Relaxed structures from a DFT study of Cu vacancy in CuAl (C2/m)

They can include metastable forms and reference structures, such as a clean host or a free molecule. Learned potentials proposed many of the starting structures, and made any amorphous part.

A periodic cell (Al50Cu49), relaxed in r2SCAN:
99
Lattice="2.0673 10.164 5.6228 -2.0673 10.164 -5.6228 -11.975 0 -0.0005" pbc="T T T"
Cu -14.039 10.166 -5.621
Al -6.609 10.161 -5.592
Cu -10.249 8.131 -4.325
Cu -11.892 10.164 -4.267
Cu -4.263 10.166 -4.341
Cu -10.246 12.187 -4.333
Cu -5.901 12.198 -4.281
Cu -5.943 8.131 -4.248
Al -2.01 6.113 -3.028
Al -2.01 10.149 -3.029
Al -7.99 12.212 -3.032
Al -2.005 14.231 -3.032
Al -8.062 8.131 -2.933
Al -9.996 6.134 -2.812
Al -4.041 8.131 -2.807
Al -9.996 10.127 -2.812
Al -4.019 12.196 -2.813
Al -10.024 14.237 -2.82
Al -6.044 6.097 -2.598
Al -6.045 10.164 -2.598
Al -12.03 12.197 -2.602
Al -6.043 14.233 -2.598
Al -11.974 8.132 -2.524
Cu -8.123 6.079 -1.362
Cu -8.124 10.183 -1.361
Cu -8.137 14.231 -1.354
Cu -9.78 4.082 -1.296
Cu -2.136 4.073 -1.347
Cu -3.789 6.101 -1.278
Cu -2.146 8.131 -1.35
Cu -3.79 10.161 -1.278
Cu -9.78 12.18 -1.296
Cu -2.136 12.189 -1.348
Cu -3.786 14.233 -1.284
Cu -9.779 16.258 -1.278
Cu -2.146 16.261 -1.346
Al -10.475 6.181 -0.068
Al -7.512 8.131 -0.079
Al -10.476 10.08 -0.068
Al -10.52 2.043 0.021
Cu -5.986 2.033 -0.004
Al -1.437 2.039 -0.026
Cu -11.962 4.085 -0.003
Al -7.437 4.06 -0.024
Al -4.536 4.066 0.021
Cu -5.994 6.1 0
Al -1.433 6.107 -0.024
Cu -11.968 8.13 0.013
Al -4.558 8.131 0.028
Cu -5.994 10.162 -0.001
Al -1.434 10.155 -0.024
Cu -11.962 12.177 -0.003
Al -7.437 12.202 -0.024
Al -4.536 12.195 0.021
Al -10.52 14.219 0.021
Cu -5.986 14.228 -0.004
Al -1.437 14.222 -0.026
Cu -11.971 16.26 0.003
Al -7.439 16.261 -0.03
Al -4.542 16.265 0.032
Al -10.527 18.295 0.03
Cu -5.99 18.295 0.008
Al -1.451 18.295 -0.013
Cu -9.833 4.086 1.332
Cu -2.19 4.072 1.281
Cu -8.202 6.112 1.252
Cu -2.211 8.131 1.276
Cu -8.202 10.149 1.252
Cu -9.833 12.176 1.332
Cu -2.19 12.19 1.281
Cu -8.179 14.239 1.29
Cu -3.833 14.227 1.342
Cu -2.196 16.26 1.283
Cu -3.847 6.097 1.351
Cu -9.847 8.131 1.369
Cu -3.847 10.165 1.351
Cu -9.825 16.262 1.356
Al -5.944 6.1 2.587
Al 0.047 8.131 2.6
Al -5.944 10.161 2.587
Al 0.062 12.195 2.59
Al -5.923 14.213 2.591
Al -1.96 6.104 2.812
Al -7.951 8.131 2.806
Al -1.96 10.158 2.811
Al -7.957 12.189 2.802
Al -1.951 14.229 2.81
Al -9.964 6.108 3.025
Al -3.98 8.131 3.034
Al -9.964 10.153 3.024
Al -3.975 12.193 3.024
Al -9.962 14.228 3.021
Cu -6.074 8.131 4.287
Cu -7.712 10.167 4.344
Cu -0.079 10.165 4.277
Cu -6.07 12.195 4.269
Cu -1.719 12.192 4.339
Cu -1.724 8.131 4.355
Al -5.372 10.164 5.593

A periodic cell (Al50Cu49), relaxed in r2SCAN:
99
Lattice="2.0673 10.164 5.6228 -2.0673 10.164 -5.6228 -11.975 0 -0.0005" pbc="T T T"
Al -6.557 10.075 -5.489
Cu -10.238 8.131 -4.332
Cu -11.893 10.16 -4.278
Cu -4.246 10.185 -4.31
Cu -10.245 12.192 -4.347
Cu -5.906 12.191 -4.272
Al -7.826 8.131 -3.116
Al -2.014 6.115 -3.032
Al -2.014 10.146 -3.033
Al -8.004 12.222 -3.033
Al -2.013 14.238 -3.018
Al -4.248 8.131 -2.886
Al -10.002 6.1 -2.824
Al -10.002 10.162 -2.823
Al -4.008 12.224 -2.817
Al -10.023 14.229 -2.809
Al -6.042 6.028 -2.577
Al -12.04 8.131 -2.595
Al -6.042 10.233 -2.577
Al -12.031 12.189 -2.602
Al -6.037 14.229 -2.589
Cu -8.128 6.102 -1.353
Cu -2.206 8.131 -1.387
Cu -8.128 10.16 -1.353
Cu -8.132 14.235 -1.351
Cu -9.78 4.069 -1.282
Cu -2.14 4.063 -1.347
Cu -3.805 6.104 -1.313
Cu -9.742 8.131 -1.337
Cu -3.805 10.157 -1.313
Cu -9.78 12.193 -1.282
Cu -2.14 12.199 -1.346
Cu -3.789 14.251 -1.263
Cu -9.784 16.26 -1.283
Cu -2.165 16.283 -1.315
Cu -11.973 0 -0.001
Al -10.524 2.036 0.025
Cu -5.975 2.016 -0.003
Al -1.438 2.035 -0.021
Al -7.43 4.06 -0.029
Al -4.538 4.062 0.008
Cu 0 4.075 0.001
Al -10.525 6.111 0.008
Cu -5.988 6.091 0.016
Al -1.465 6.112 -0.04
Cu -11.982 8.131 -0.022
Al -7.432 8.131 -0.026
Al -4.537 8.131 0.011
Al -10.525 10.151 0.008
Cu -5.988 10.171 0.015
Al -1.464 10.15 -0.04
Al -7.43 12.202 -0.029
Al -4.538 12.2 0.008
Cu 0 12.186 0.002
Al -10.524 14.226 0.025
Cu -5.975 14.246 -0.004
Al -1.438 14.227 -0.021
Cu -11.974 16.262 -0.001
Al -7.42 16.27 -0.031
Al -10.536 18.295 0.021
Cu -5.979 18.295 -0.009
Al -1.487 18.295 0.038
Al -4.49 16.351 0.134
Cu -9.834 4.076 1.348
Cu -2.199 4.075 1.271
Cu -8.191 6.096 1.28
Cu -3.845 6.097 1.343
Cu -9.834 8.131 1.339
Cu -2.195 8.131 1.299
Cu -8.19 10.165 1.279
Cu -3.845 10.165 1.343
Cu -9.834 12.186 1.348
Cu -2.198 12.187 1.271
Cu -8.178 14.234 1.276
Cu -2.179 16.241 1.313
Cu -9.826 16.266 1.346
Cu -3.838 14.235 1.35
Al -5.935 6.097 2.597
Al 0.055 8.131 2.591
Al -5.935 10.164 2.597
Al 0.055 12.188 2.605
Al -5.937 14.204 2.589
Al -1.97 6.091 2.821
Al -7.949 8.131 2.807
Al -1.97 10.17 2.821
Al -7.956 12.197 2.813
Al -1.941 14.202 2.806
Al -9.974 6.107 3.034
Al -3.994 8.131 3.022
Al -9.973 10.155 3.034
Al -3.969 12.197 3.034
Al -9.963 14.236 3.021
Cu -6.075 8.131 4.279
Cu -1.744 8.131 4.306
Cu -0.097 10.143 4.307
Cu -7.716 10.166 4.34
Cu -6.065 12.191 4.272
Cu -1.722 12.175 4.36
Al -5.353 10.156 5.592

A periodic cell (Al50Cu49), relaxed in r2SCAN:
99
Lattice="2.0673 10.164 5.6228 -2.0673 10.164 -5.6228 -11.975 0 -0.0005" pbc="T T T"
Cu -10.275 8.131 -4.366
Cu -10.253 12.183 -4.351
Cu -5.891 8.131 -4.286
Cu -11.906 10.166 -4.274
Cu -4.263 10.166 -4.339
Cu -5.906 12.186 -4.285
Al -8.032 8.131 -3.156
Al -2.013 6.095 -3.023
Al -2.013 10.168 -3.023
Al -7.993 12.198 -3.026
Al -2.012 14.233 -3.028
Al -9.989 6.115 -2.845
Al -4.024 8.131 -2.802
Al -9.989 10.147 -2.845
Al -4.034 12.199 -2.806
Al -10.009 14.228 -2.819
Al -6.06 6.12 -2.616
Al -12.028 8.131 -2.591
Al -6.06 10.143 -2.616
Al -12.03 12.193 -2.598
Al -6.05 14.228 -2.599
Cu -2.137 16.261 -1.352
Cu -9.779 4.069 -1.292
Cu -2.147 4.064 -1.346
Cu -8.133 6.095 -1.347
Cu -3.793 6.096 -1.277
Cu -9.761 8.132 -1.288
Cu -2.143 8.131 -1.349
Cu -8.133 10.168 -1.347
Cu -3.793 10.166 -1.277
Cu -9.779 12.194 -1.292
Cu -2.147 12.198 -1.346
Cu -8.137 14.24 -1.341
Cu -3.789 14.244 -1.275
Cu -9.78 16.261 -1.286
Cu -0.001 0.001 -0.001
Al -10.525 2.033 0.018
Cu -5.987 1.971 -0.001
Al -1.451 2.033 -0.021
Al -7.43 4.048 -0.024
Al -4.545 4.047 0.021
Cu 0 4.068 -0.001
Al -10.525 6.101 0.008
Cu -5.987 6.088 -0.001
Al -1.45 6.101 -0.01
Al -7.431 8.132 -0.046
Al -4.544 8.131 0.043
Cu 0 8.131 -0.001
Al -10.525 10.162 0.008
Cu -5.988 10.175 -0.002
Al -1.45 10.162 -0.011
Al -7.43 12.215 -0.024
Al -4.545 12.216 0.021
Cu 0 12.194 -0.001
Al -10.524 14.23 0.018
Al -1.45 14.23 -0.021
Cu -5.988 14.292 -0.001
Al -7.389 16.342 -0.033
Al -4.586 16.341 0.03
Cu 0 16.262 -0.001
Al -10.532 18.296 0.017
Al -1.444 18.295 -0.021
Al -7.389 20.249 -0.033
Al -4.586 20.249 0.03
Cu -9.828 4.064 1.344
Cu -2.196 4.068 1.29
Cu -8.182 6.097 1.274
Cu -3.842 6.095 1.344
Cu -9.832 8.132 1.346
Cu -2.214 8.132 1.285
Cu -8.182 10.166 1.274
Cu -3.842 10.168 1.343
Cu -9.829 12.198 1.344
Cu -2.196 12.195 1.289
Cu -8.186 14.244 1.273
Cu -3.838 14.24 1.338
Cu -9.839 16.261 1.349
Cu -2.196 16.261 1.283
Al -5.915 6.12 2.614
Al 0.052 8.131 2.588
Al -5.915 10.143 2.613
Al 0.055 12.193 2.595
Al -5.925 14.229 2.597
Al -1.987 6.115 2.842
Al -7.952 8.132 2.799
Al -1.987 10.148 2.842
Al -7.942 12.199 2.803
Al -1.966 14.228 2.817
Al -9.962 6.095 3.02
Al -9.962 10.168 3.02
Al -3.983 12.198 3.023
Al -9.963 14.234 3.025
Al -3.944 8.132 3.153
Cu -6.085 8.132 4.282
Cu -7.713 10.167 4.337
Cu -0.07 10.166 4.271
Cu -6.07 12.187 4.282
Cu -1.722 12.183 4.348
Cu -1.701 8.132 4.362

A periodic cell (Al50Cu49), relaxed in r2SCAN:
99
Lattice="2.0673 10.164 5.6228 -2.0673 10.164 -5.6228 -11.975 0 -0.0005" pbc="T T T"
Al -6.601 10.162 -5.61
Cu -10.269 12.225 -4.385
Cu -5.876 8.132 -4.305
Cu -10.247 8.166 -4.334
Cu -11.908 10.19 -4.297
Cu -4.254 10.165 -4.334
Cu -5.92 12.187 -4.271
Al -7.976 8.068 -3.138
Al -2.014 6.054 -3.049
Al -2.007 10.173 -3.032
Al -8.011 12.209 -3.034
Al -2.026 14.223 -3.007
Al -10.016 10.216 -2.857
Cu -10.004 6.094 -2.802
Al -4.008 8.124 -2.816
Al -4.038 12.199 -2.804
Al -10.012 14.232 -2.816
Al -12.07 8.09 -2.68
Al -6.031 6.084 -2.591
Al -6.06 10.148 -2.61
Al -12.033 12.211 -2.591
Al -6.049 14.234 -2.582
Cu -2.125 4.064 -1.365
Cu -8.104 6.166 -1.351
Cu -8.16 10.112 -1.354
Cu -3.773 6.092 -1.277
Al -9.762 8.067 -1.262
Cu -2.123 8.119 -1.347
Cu -3.787 10.164 -1.288
Cu -9.776 12.192 -1.267
Cu -2.153 12.194 -1.339
Cu -8.138 14.243 -1.332
Cu -3.799 14.229 -1.262
Cu -9.774 16.261 -1.278
Cu -2.148 16.26 -1.346
Al -10.458 5.834 -0.188
Al -10.477 2.109 -0.073
Al -7.511 4.074 -0.093
Cu -11.967 0.017 -0.006
Cu -5.995 2.031 -0.007
Al -1.46 2.024 -0.026
Cu -0.025 4.013 0.049
Al -4.549 4.056 0.024
Cu -5.979 6.08 0.002
Al -1.421 6.076 -0.023
Cu -11.928 8.09 -0.046
Al -4.511 8.129 0.018
Cu -5.979 10.179 -0.017
Al -1.434 10.155 -0.03
Al -7.444 12.197 -0.038
Al -4.544 12.205 0.041
Cu -0.006 12.217 0.012
Al -10.529 14.237 0.037
Cu -5.997 14.236 0.016
Al -1.459 14.233 -0.007
Cu -11.972 16.266 -0.004
Al -4.549 16.262 0.027
Al -10.522 18.304 0.012
Cu -5.982 18.295 -0.044
Al -1.436 18.3 -0.032
Al -7.327 8.134 0.055
Al -10.561 10.21 0.093
Al -7.454 16.267 0.094
Cu -8.217 6.079 1.241
Cu -2.22 4.059 1.28
Cu -3.843 6.096 1.35
Cu -9.839 8.092 1.315
Cu -2.176 8.12 1.273
Cu -8.185 10.167 1.283
Cu -3.832 10.16 1.341
Cu -2.201 12.194 1.288
Cu -8.203 14.217 1.288
Cu -9.817 16.267 1.34
Cu -2.197 16.261 1.28
Cu -9.853 4.045 1.391
Cu -9.821 12.218 1.369
Cu -3.896 14.237 1.386
Al -5.943 6.102 2.592
Al 0.065 8.128 2.585
Al -5.929 10.147 2.582
Al 0.072 12.236 2.605
Al -6.075 14.322 2.694
Al -1.959 6.092 2.81
Al -7.971 8.117 2.813
Al -1.948 10.166 2.802
Al -7.923 12.233 2.801
Al -1.975 14.225 2.816
Al -9.97 6.081 3.018
Al -3.976 8.13 3.01
Al -9.96 10.175 3.028
Al -3.995 12.219 3.016
Al -9.809 14.352 3.148
Cu -6.071 8.114 4.274
Cu -1.716 8.127 4.324
Cu -7.713 10.178 4.321
Cu -0.071 10.164 4.269
Cu -6.064 12.195 4.255
Cu -1.726 12.196 4.335
Al -5.369 10.162 5.57

A periodic cell (Al50Cu49), relaxed in r2SCAN:
99
Lattice="2.0673 10.164 5.6228 -2.0673 10.164 -5.6228 -11.975 0 -0.0005" pbc="T T T"
Al -6.611 10.161 -5.608
Cu -10.252 12.221 -4.365
Cu -10.232 8.145 -4.253
Cu -5.868 8.136 -4.31
Cu -11.907 10.191 -4.287
Cu -4.255 10.167 -4.337
Cu -5.914 12.192 -4.275
Al -1.996 6.069 -3.053
Al -7.939 8.102 -3.11
Al -2.021 10.191 -3.031
Al -7.998 12.211 -3.027
Al -2.018 14.227 -3.028
Al -10.004 10.224 -2.853
Al -4.019 8.126 -2.816
Al -4.037 12.2 -2.805
Al -10.002 14.227 -2.807
Al -12.141 8.14 -2.712
Al -6.063 6.088 -2.579
Al -6.059 10.156 -2.602
Al -12.029 12.205 -2.587
Al -6.041 14.238 -2.582
Cu -2.144 4.062 -1.356
Cu -8.213 6.125 -1.374
Al -9.825 7.993 -1.398
Cu -2.143 16.262 -1.353
Cu -9.774 4.072 -1.302
Cu -3.785 6.098 -1.287
Cu -2.157 8.135 -1.336
Cu -8.162 10.127 -1.343
Cu -3.802 10.167 -1.284
Cu -9.768 12.211 -1.265
Cu -2.151 12.197 -1.343
Cu -8.129 14.243 -1.332
Cu -3.796 14.232 -1.275
Cu -9.784 16.259 -1.294
Al -7.455 4.084 -0.067
Cu -11.934 8.106 -0.076
Al -10.527 2.034 -0.003
Cu -5.992 2.032 -0.005
Al -1.457 2.024 -0.027
Cu -0.007 4.038 -0.005
Al -4.541 4.061 0.02
Cu -5.984 6.087 0.005
Al -1.445 6.089 -0.032
Al -7.374 8.117 -0.002
Al -4.53 8.13 0.023
Al -10.536 10.192 0.037
Cu -5.99 10.173 -0.006
Al -1.433 10.162 -0.032
Al -7.441 12.201 -0.017
Al -4.548 12.204 0.031
Cu 0.002 12.214 0.003
Cu -6.001 14.246 0.02
Al -1.446 14.235 -0.018
Cu -11.97 16.265 -0.008
Al -4.547 16.265 0.022
Al -10.497 18.282 0.035
Cu -5.994 18.285 -0.011
Al -1.439 18.293 -0.031
Al -10.533 6.003 0.095
Al -10.504 14.251 0.066
Al -7.479 16.269 0.103
Cu -2.201 4.061 1.28
Cu -8.17 6.096 1.297
Cu -3.839 6.098 1.347
Cu -9.826 8.126 1.324
Cu -2.181 8.13 1.274
Cu -8.184 10.152 1.278
Cu -3.838 10.162 1.345
Cu -2.192 12.194 1.282
Cu -8.193 14.223 1.314
Cu -2.199 16.261 1.283
Cu -9.826 4.033 1.37
Cu -9.828 12.19 1.353
Cu -3.851 14.234 1.354
Cu -9.747 16.27 1.38
Al -5.914 6.104 2.621
Al 0.06 8.131 2.578
Al -5.934 10.166 2.588
Al 0.07 12.219 2.603
Al -5.973 14.298 2.59
Al -1.958 6.1 2.808
Al -7.95 8.133 2.818
Al -1.955 10.168 2.803
Al -7.943 12.211 2.809
Al -1.965 14.229 2.811
Al -9.966 6.095 3.022
Al -3.975 8.136 3.027
Al -9.961 10.17 3.028
Al -3.991 12.217 3.017
Al -9.924 14.294 3.039
Cu -6.067 8.118 4.294
Cu -1.722 8.13 4.328
Cu -7.71 10.156 4.335
Cu -0.079 10.16 4.269
Cu -6.064 12.185 4.272
Cu -1.731 12.191 4.334
Cu -9.906 10.159 5.611
Al -5.373 10.155 5.597

A periodic cell (Al50Cu49), relaxed in r2SCAN:
99
Lattice="2.0673 10.164 5.6228 -2.0673 10.164 -5.6228 -11.975 0 -0.0005" pbc="T T T"
Al -6.608 10.158 -5.605
Cu -2.068 10.16 -5.613
Cu -10.265 8.149 -4.374
Cu -5.913 8.131 -4.283
Cu -11.894 10.144 -4.259
Cu -4.265 10.161 -4.331
Cu -10.246 12.185 -4.321
Cu -5.919 12.186 -4.273
Al -2.019 6.098 -3.061
Al -8.043 8.075 -3.057
Al -2.003 10.155 -3.02
Al -8.007 12.189 -3.024
Al -2.02 14.236 -3.034
Cu -9.917 6.098 -2.926
Al -4.019 8.131 -2.819
Al -10.021 10.111 -2.792
Al -4.032 12.198 -2.817
Al -10.032 14.249 -2.809
Al -5.989 6.098 -2.623
Al -12.016 8.041 -2.62
Al -6.07 10.144 -2.601
Al -12.03 12.194 -2.58
Al -6.049 14.233 -2.606
Cu -2.128 4.067 -1.358
Cu -8.016 6.099 -1.401
Cu -2.127 8.128 -1.358
Cu -8.139 14.232 -1.358
Cu -3.758 6.098 -1.279
Cu -8.162 10.081 -1.329
Cu -3.801 10.168 -1.296
Cu -9.776 12.167 -1.282
Cu -2.152 12.198 -1.348
Cu -3.792 14.23 -1.294
Cu -9.765 16.262 -1.273
Cu -2.154 16.262 -1.347
Al -9.851 4.529 -1.012
Al -9.85 7.669 -1.012
Cu -5.987 2.021 -0.005
Al -1.463 2.021 -0.03
Cu -0.012 4.027 0.007
Al -7.354 4.068 0.047
Al -4.508 4.06 0.013
Cu -5.954 6.098 -0.01
Al -1.402 6.098 -0.033
Al -7.354 8.128 0.047
Al -4.508 8.136 0.013
Cu -0.012 8.168 0.008
Cu -5.987 10.175 -0.005
Al -1.463 10.175 -0.029
Al -7.446 12.19 -0.041
Al -4.54 12.202 0.018
Cu -0.001 12.2 0.01
Al -10.531 14.228 0.006
Cu -5.988 14.229 -0.024
Al -1.447 14.228 -0.032
Cu -11.975 16.262 -0.033
Al -7.446 16.262 0.048
Al -4.545 16.262 0.011
Al -10.53 18.296 0.006
Cu -5.988 18.295 -0.024
Al -1.447 18.296 -0.032
Al -10.522 2.028 0.052
Al -10.522 10.168 0.052
Cu -8.272 6.098 1.172
Cu -8.199 14.212 1.249
Cu -2.199 4.069 1.272
Cu -2.199 8.127 1.272
Cu -8.179 10.175 1.302
Cu -3.852 10.174 1.35
Cu -2.199 12.199 1.291
Cu -3.846 14.23 1.339
Cu -9.824 16.262 1.325
Cu -2.188 16.262 1.261
Cu -9.849 4.037 1.391
Cu -3.843 6.098 1.352
Cu -9.849 8.159 1.392
Cu -9.827 12.216 1.364
Al -5.959 6.098 2.568
Al 0.047 8.124 2.589
Al -5.94 10.171 2.598
Al 0.064 12.204 2.603
Al -5.976 14.286 2.566
Al -1.955 6.098 2.799
Al -7.965 8.111 2.814
Al -1.965 10.161 2.805
Al -7.953 12.249 2.829
Al -1.953 14.229 2.804
Al -9.986 6.098 2.978
Al -3.981 8.127 3.017
Al -9.963 10.166 3.042
Al -4.004 12.216 3.022
Al -9.95 14.318 3.002
Cu -6.071 8.128 4.265
Cu -1.724 8.13 4.33
Cu -7.709 10.193 4.341
Cu -0.085 10.162 4.275
Cu -1.735 12.192 4.326
Cu -6.095 12.279 4.293
Al -5.378 10.17 5.582

A periodic cell (Al50Cu49), relaxed in r2SCAN:
99
Lattice="2.0673 10.164 5.6228 -2.0673 10.164 -5.6228 -11.975 0 -0.0005" pbc="T T T"
Al -6.614 10.152 -5.612
Cu -10.248 8.127 -4.28
Cu -5.893 8.132 -4.303
Cu -11.898 10.174 -4.265
Cu -4.26 10.166 -4.343
Cu -10.242 12.192 -4.336
Cu -5.92 12.183 -4.277
Al -2.009 14.25 -3.069
Al -1.998 6.098 -3.049
Al -7.998 8.102 -3.041
Al -2.021 10.187 -3.036
Al -8.005 12.198 -3.028
Al -4.022 8.134 -2.825
Al -10.011 10.127 -2.802
Al -4.034 12.203 -2.819
Al -10.011 14.239 -2.81
Al -12.111 8.141 -2.674
Al -6.006 6.098 -2.627
Al -6.064 10.149 -2.605
Al -12.031 12.213 -2.595
Al -6.051 14.232 -2.588
Cu -8.048 6.098 -1.427
Cu -2.151 12.198 -1.353
Cu -2.168 4.059 -1.343
Cu -3.774 6.098 -1.287
Cu -2.167 8.137 -1.343
Cu -8.148 10.131 -1.336
Cu -3.808 10.173 -1.294
Cu -9.773 12.182 -1.28
Cu -8.137 14.24 -1.334
Cu -3.787 14.237 -1.306
Cu -9.77 16.262 -1.273
Cu -2.149 16.262 -1.347
Al -9.901 4.564 -1.205
Al -9.901 7.633 -1.205
Al -10.513 2.028 0.013
Cu -5.991 2.018 -0.005
Al -1.456 2.022 -0.033
Cu -11.991 4.018 -0.049
Al -7.385 4.068 -0.005
Al -4.529 4.058 0.015
Cu -5.967 6.098 -0.002
Al -1.429 6.098 -0.028
Al -7.385 8.128 -0.005
Al -4.529 8.139 0.015
Cu -11.991 8.179 -0.049
Al -10.513 10.168 0.013
Cu -5.991 10.179 -0.005
Al -1.456 10.175 -0.033
Cu -11.97 12.209 -0.011
Al -7.448 12.207 -0.019
Al -4.547 12.208 0.011
Al -10.497 14.241 0.041
Cu -5.999 14.243 0.01
Al -1.434 14.229 -0.043
Cu -11.966 16.262 -0.014
Al -4.55 16.262 0.012
Al -10.496 18.283 0.041
Cu -5.999 18.281 0.01
Al -1.434 18.295 -0.043
Al -7.473 16.262 0.097
Cu -10.903 6.098 0.657
Cu -8.232 6.098 1.2
Cu -9.81 4.015 1.343
Cu -2.215 4.058 1.274
Cu -3.844 6.098 1.346
Cu -2.215 8.139 1.274
Cu -9.81 8.181 1.343
Cu -8.175 10.168 1.287
Cu -3.853 10.177 1.346
Cu -2.193 12.194 1.279
Cu -8.181 14.233 1.343
Cu -3.826 14.229 1.319
Cu -2.183 16.262 1.265
Cu -9.831 12.186 1.358
Cu -9.746 16.262 1.399
Al -5.939 6.098 2.596
Al 0.058 8.11 2.554
Al -5.938 10.162 2.595
Al 0.047 12.173 2.587
Al -5.931 14.259 2.582
Al -1.97 6.098 2.805
Al -7.944 8.122 2.813
Al -1.967 10.158 2.803
Al -7.944 12.234 2.821
Al -1.955 14.227 2.797
Al -10.044 14.22 2.949
Al -9.938 6.098 3.044
Al -3.984 8.129 3.035
Al -9.963 10.147 3.028
Al -3.996 12.211 3.018
Cu -6.07 8.12 4.288
Cu -1.72 8.123 4.317
Cu -7.705 10.179 4.342
Cu -0.084 10.162 4.27
Cu -6.081 12.229 4.287
Cu -1.741 12.187 4.329
Cu -9.902 10.152 5.612
Al -5.38 10.154 5.604

A periodic cell (Al50Cu49), relaxed in r2SCAN:
99
Lattice="2.0673 10.164 5.6228 -2.0673 10.164 -5.6228 -11.975 0 -0.0005" pbc="T T T"
Al -6.606 10.166 -5.602
Cu -4.255 10.159 -4.352
Cu -5.881 8.128 -4.295
Cu -10.236 8.157 -4.304
Cu -11.886 10.163 -4.268
Cu -10.249 12.201 -4.319
Cu -5.941 12.19 -4.251
Al -7.971 8.133 -3.082
Al -2.009 6.074 -3.039
Al -2.01 10.192 -3.036
Al -2.021 14.225 -3.028
Al -8.053 12.192 -2.935
Al -10.026 6.081 -2.823
Al -4.007 8.133 -2.82
Al -4.037 12.195 -2.809
Al -9.985 14.193 -2.811
Al -10.071 10.299 -2.705
Al -6.05 6.094 -2.604
Al -12.074 8.127 -2.648
Al -6.027 10.166 -2.602
Al -6.043 14.231 -2.601
Al -12.011 12.242 -2.528
Cu -2.147 4.055 -1.357
Cu -8.104 10.111 -1.369
Cu -8.116 14.25 -1.364
Cu -9.779 4.075 -1.275
Cu -3.787 6.086 -1.301
Cu -8.153 6.152 -1.342
Cu -2.135 8.139 -1.342
Cu -3.762 10.165 -1.267
Cu -2.158 12.191 -1.339
Cu -3.798 14.233 -1.282
Cu -9.771 16.245 -1.293
Cu -2.141 16.255 -1.347
Al -9.758 8.218 -1.126
Cu -10.517 10.262 -0.066
Al -7.532 12.189 -0.088
Al -10.462 14.149 -0.068
Al -10.523 2.023 0.019
Cu -5.992 2.028 0.007
Al -1.459 2.02 -0.024
Cu -0.01 4.03 -0.001
Al -7.442 4.067 -0.043
Al -4.534 4.051 0.025
Cu -5.971 6.079 -0.013
Al -1.457 6.088 -0.032
Cu -11.957 8.091 -0.022
Al -4.5 8.128 0.012
Cu -5.971 10.185 -0.012
Al -1.308 10.175 -0.034
Cu -11.968 12.243 -0.004
Al -4.55 12.205 0.023
Cu -5.996 14.229 0
Al -1.444 14.223 -0.029
Cu -11.96 16.242 -0.004
Al -7.438 16.275 -0.026
Al -4.539 16.264 0.021
Al -10.513 18.286 0.013
Cu -5.986 18.3 -0.016
Al -1.434 18.286 -0.034
Al -10.569 6.027 0.113
Al -7.301 8.126 0.065
Cu -8.201 10.159 1.223
Cu -2.198 4.059 1.282
Cu -8.179 6.085 1.288
Cu -3.83 6.094 1.338
Cu -2.185 8.147 1.266
Cu -3.842 10.164 1.348
Cu -9.835 12.198 1.342
Cu -2.214 12.185 1.263
Cu -8.192 14.218 1.254
Cu -9.831 16.245 1.333
Cu -2.187 16.253 1.284
Cu -9.825 4.037 1.374
Cu -9.843 8.121 1.365
Cu -3.854 14.236 1.351
Al -5.921 6.124 2.588
Al 0.052 8.132 2.589
Al -5.95 10.157 2.575
Al 0.048 12.182 2.56
Al -5.943 14.223 2.591
Al -1.956 6.104 2.807
Al -7.965 8.143 2.819
Al -1.953 10.165 2.8
Al -7.956 12.185 2.793
Al -1.96 14.21 2.799
Al -9.954 6.095 3.042
Al -3.972 8.139 3.016
Al -9.99 10.175 2.952
Al -3.978 12.19 3.03
Al -9.965 14.194 3.014
Cu -6.067 8.138 4.273
Cu -1.72 8.134 4.336
Cu -7.713 10.163 4.338
Cu -0.074 10.16 4.266
Cu -6.076 12.198 4.278
Cu -1.721 12.19 4.342
Cu -9.902 10.155 5.602
Al -5.381 10.168 5.612
